Relaxed structures: Fm-3m Co2MnGe(100) on Fd-3m LaPt2(100)

2 cells of Co2MnGe(100) on 1 of LaPt2(100), with [010] along [011]; the film is strained by −2.7% and −2.7% in the plane and +3.0% along its normal. The learned potential PET-MAD placed the film on the substrate, for up to three pairs of terminations. DFT then relaxed up to 6 Å on each side of the interface, with the rest of the substrate held and the rest of the film rigid, and the same atoms of each slab alone.

The interface (20 Co, 10 Ge, 6 La, 10 Mn and 12 Pt atoms), relaxed in r2SCAN+rVV10:
58
Lattice="5.516 0 0 0 5.516 0 0 0 40.32" pbc="T T F"
La 5.508 0.01 7.441
Pt 1.435 2.755 8.39
Pt 4.078 2.763 8.386
La 2.753 0.004 9.338
Pt 5.51 1.363 10.257
Pt 0 4.152 10.26
La 2.759 2.763 11.275
Pt 1.385 0.001 12.233
Pt 4.141 0 12.24
La 0.001 2.757 13.254
Pt 2.756 1.378 14.152
Pt 2.758 4.144 14.17
La 5.515 0.001 15.195
Pt 1.39 2.742 16.07
Pt 4.13 2.737 16.064
La 2.756 0.023 17.371
Pt 5.515 1.416 18.03
Pt 5.508 4.153 17.955
Co 1.57 2.823 19.527
Co 3.977 2.834 19.537
Co 1.297 5.47 19.746
Co 4.213 5.479 19.747
Mn 0 1.478 21.099
Ge 2.753 1.369 21.163
Mn 2.758 4.163 21.193
Ge 0.006 4.13 21.253
Co 1.373 0.046 22.637
Co 4.143 0.047 22.634
Co 1.39 2.777 22.653
Co 4.128 2.779 22.654
Ge 0 1.403 24.118
Mn 2.758 1.404 24.116
Mn 0 4.166 24.109
Ge 2.758 4.174 24.108
Co 1.379 0.027 25.573
Co 4.137 0.027 25.573
Co 1.379 2.785 25.573
Co 4.137 2.785 25.573
Mn 0 1.406 27.033
Ge 2.758 1.406 27.033
Ge 0 4.164 27.033
Mn 2.758 4.164 27.033
Co 1.379 0.027 28.492
Co 4.137 0.027 28.492
Co 1.379 2.785 28.492
Co 4.137 2.785 28.492
Ge 0 1.406 29.952
Mn 2.758 1.406 29.952
Mn 0 4.164 29.952
Ge 2.758 4.164 29.952
Co 1.379 0.027 31.411
Co 4.137 0.027 31.411
Co 1.379 2.785 31.411
Co 4.137 2.785 31.411
Mn 0 1.406 32.87
Ge 2.758 1.406 32.87
Ge 0 4.164 32.87
Mn 2.758 4.164 32.87

The strained slab of Fm-3m Co2MnGe(100) alone (20 Co, 10 Ge and 10 Mn atoms), relaxed in r2SCAN+rVV10:
40
Lattice="5.516 0 0 0 5.516 0 0 0 26.88" pbc="T T F"
Co 1.375 2.716 6.723
Co 4.132 2.716 6.723
Co 1.374 5.474 6.723
Co 4.133 5.474 6.723
Ge 2.753 1.337 8.322
Mn 5.511 1.337 8.328
Mn 2.753 4.095 8.328
Ge 5.511 4.095 8.322
Co 1.374 2.716 9.781
Co 4.132 2.716 9.781
Co 1.374 5.474 9.781
Co 4.132 5.474 9.781
Mn 2.753 1.337 11.249
Mn 5.511 4.095 11.249
Ge 5.511 1.337 11.255
Ge 2.753 4.095 11.255
Co 1.374 2.716 12.71
Co 4.132 2.716 12.71
Co 1.374 5.474 12.71
Co 4.132 5.474 12.71
Ge 2.753 1.337 14.17
Mn 5.511 1.337 14.17
Mn 2.753 4.095 14.17
Ge 5.511 4.095 14.17
Co 1.374 2.716 15.629
Co 4.132 2.716 15.629
Co 1.374 5.474 15.629
Co 4.132 5.474 15.629
Mn 2.753 1.337 17.089
Ge 5.511 1.337 17.089
Ge 2.753 4.095 17.089
Mn 5.511 4.095 17.089
Co 1.374 2.716 18.548
Co 4.132 2.716 18.548
Co 1.374 5.474 18.548
Co 4.132 5.474 18.548
Ge 2.753 1.337 20.007
Mn 5.511 1.337 20.007
Mn 2.753 4.095 20.007
Ge 5.511 4.095 20.007

The interface (20 Co, 10 Ge, 6 La, 10 Mn and 12 Pt atoms), relaxed in r2SCAN+rVV10:
58
Lattice="5.516 0 0 0 5.516 0 0 0 40.32" pbc="T T F"
La 5.508 0.01 7.368
Pt 1.435 2.755 8.317
Pt 4.078 2.763 8.313
La 2.753 0.004 9.265
Pt 5.51 1.363 10.184
Pt 0 4.152 10.186
La 2.759 2.763 11.202
Pt 1.385 0.001 12.159
Pt 4.141 0 12.167
La 0.005 2.76 13.172
Pt 2.751 1.381 14.088
Pt 2.752 4.138 14.09
La 5.502 0.002 15.099
Pt 1.395 2.76 16.032
Pt 4.159 2.758 15.979
La 2.695 0.003 17.061
Pt 5.455 1.388 17.966
Pt 5.452 4.132 17.965
Mn 1.499 2.762 19.618
Mn 4.084 0.004 19.774
Ge 4.114 2.762 19.793
Ge 1.349 0.004 19.851
Co 0.007 1.406 21.217
Co 2.76 1.392 21.248
Co 0.007 4.118 21.216
Co 2.76 4.132 21.248
Mn 1.371 0.004 22.712
Ge 4.139 0.004 22.718
Ge 1.379 2.762 22.731
Mn 4.14 2.762 22.718
Co 2.755 1.383 24.175
Co 5.51 1.383 24.177
Co 2.755 4.142 24.175
Co 5.51 4.141 24.177
Ge 1.375 0.004 25.643
Mn 4.133 0.004 25.643
Mn 1.375 2.762 25.643
Ge 4.133 2.762 25.643
Co 2.754 1.383 27.102
Co 5.512 1.383 27.102
Co 2.754 4.141 27.102
Co 5.512 4.141 27.102
Mn 1.375 0.004 28.562
Ge 4.133 0.004 28.562
Ge 1.375 2.762 28.562
Mn 4.133 2.762 28.562
Co 2.754 1.383 30.021
Co 5.512 1.383 30.021
Co 2.754 4.141 30.021
Co 5.512 4.141 30.021
Ge 1.375 0.004 31.481
Mn 4.133 0.004 31.481
Mn 1.375 2.762 31.481
Ge 4.133 2.762 31.481
Co 2.754 1.383 32.94
Co 5.512 1.383 32.94
Co 2.754 4.141 32.94
Co 5.512 4.141 32.94

The strained slab of Fm-3m Co2MnGe(100) alone (20 Co, 10 Ge and 10 Mn atoms), relaxed in r2SCAN+rVV10:
40
Lattice="5.516 0 0 0 5.516 0 0 0 26.88" pbc="T T F"
Mn 4.083 0.008 6.759
Mn 1.325 2.766 6.759
Ge 1.327 0.009 6.919
Ge 4.085 2.767 6.919
Co 2.706 1.389 8.323
Co 5.461 1.386 8.323
Co 2.703 4.144 8.323
Co 5.464 4.147 8.323
Mn 1.326 0.009 9.788
Ge 4.083 0.008 9.797
Ge 1.325 2.766 9.797
Mn 4.084 2.767 9.788
Co 2.705 1.388 11.248
Co 5.462 1.387 11.248
Co 2.704 4.145 11.248
Co 5.463 4.146 11.248
Ge 1.326 0.009 12.71
Mn 4.084 0.009 12.71
Mn 1.326 2.767 12.71
Ge 4.084 2.767 12.71
Co 2.705 1.388 14.17
Co 5.463 1.388 14.17
Co 2.705 4.146 14.17
Co 5.463 4.146 14.17
Mn 1.326 0.009 15.629
Ge 4.084 0.009 15.629
Ge 1.326 2.767 15.629
Mn 4.084 2.767 15.629
Co 2.705 1.388 17.089
Co 5.463 1.388 17.089
Co 2.705 4.146 17.089
Co 5.463 4.146 17.089
Ge 1.326 0.009 18.548
Mn 4.084 0.009 18.548
Mn 1.326 2.767 18.548
Ge 4.084 2.767 18.548
Co 2.705 1.388 20.007
Co 5.463 1.388 20.007
Co 2.705 4.146 20.007
Co 5.463 4.146 20.007

The interface (20 Co, 10 Ge, 6 La, 10 Mn and 12 Pt atoms), relaxed in r2SCAN+rVV10:
58
Lattice="5.516 0 0 0 5.516 0 0 0 40.32" pbc="T T F"
Pt 1.718 2.746 7.307
La 2.91 0.008 7.615
Pt 5.426 1.399 8.824
Pt 5.442 4.11 8.832
La 2.848 2.764 9.794
Pt 1.368 0.004 10.719
Pt 4.111 5.514 10.746
La 0.047 2.755 11.712
Pt 2.758 1.379 12.695
Pt 2.758 4.137 12.695
La 0.016 5.515 13.703
Pt 1.3 2.763 14.569
Pt 4.086 2.758 14.644
La 2.863 5.509 15.611
Pt 5.479 1.37 16.577
Pt 5.48 4.108 16.608
La 2.745 2.748 17.533
Pt 1.582 0.007 18.239
Co 5.453 3.949 19.342
Co 5.459 1.555 19.402
Co 3.103 1.286 19.793
Co 3.136 4.268 19.768
Ge 1.585 2.767 21.069
Mn 1.47 5.508 21.052
Mn 4.365 2.78 21.23
Ge 4.39 0.01 21.297
Co 2.913 1.39 22.615
Co 2.912 4.145 22.619
Co 0.218 1.396 22.664
Co 0.223 4.128 22.678
Ge 1.58 0.009 24.122
Mn 4.322 0.007 24.101
Mn 1.577 2.762 24.118
Ge 4.314 2.763 24.104
Co 0.191 1.386 25.571
Co 2.949 1.386 25.571
Co 0.191 4.144 25.571
Co 2.949 4.144 25.571
Mn 1.57 0.007 27.031
Ge 4.328 0.007 27.031
Ge 1.57 2.765 27.031
Mn 4.328 2.765 27.031
Co 0.191 1.386 28.49
Co 2.949 1.386 28.49
Co 0.191 4.144 28.49
Co 2.949 4.144 28.49
Ge 1.57 0.007 29.949
Mn 4.328 0.007 29.949
Mn 1.57 2.765 29.949
Ge 4.328 2.765 29.949
Co 0.191 1.386 31.409
Co 2.949 1.386 31.409
Co 0.191 4.144 31.409
Co 2.949 4.144 31.409
Mn 1.57 0.007 32.868
Ge 4.328 0.007 32.868
Ge 1.57 2.765 32.868
Mn 4.328 2.765 32.868
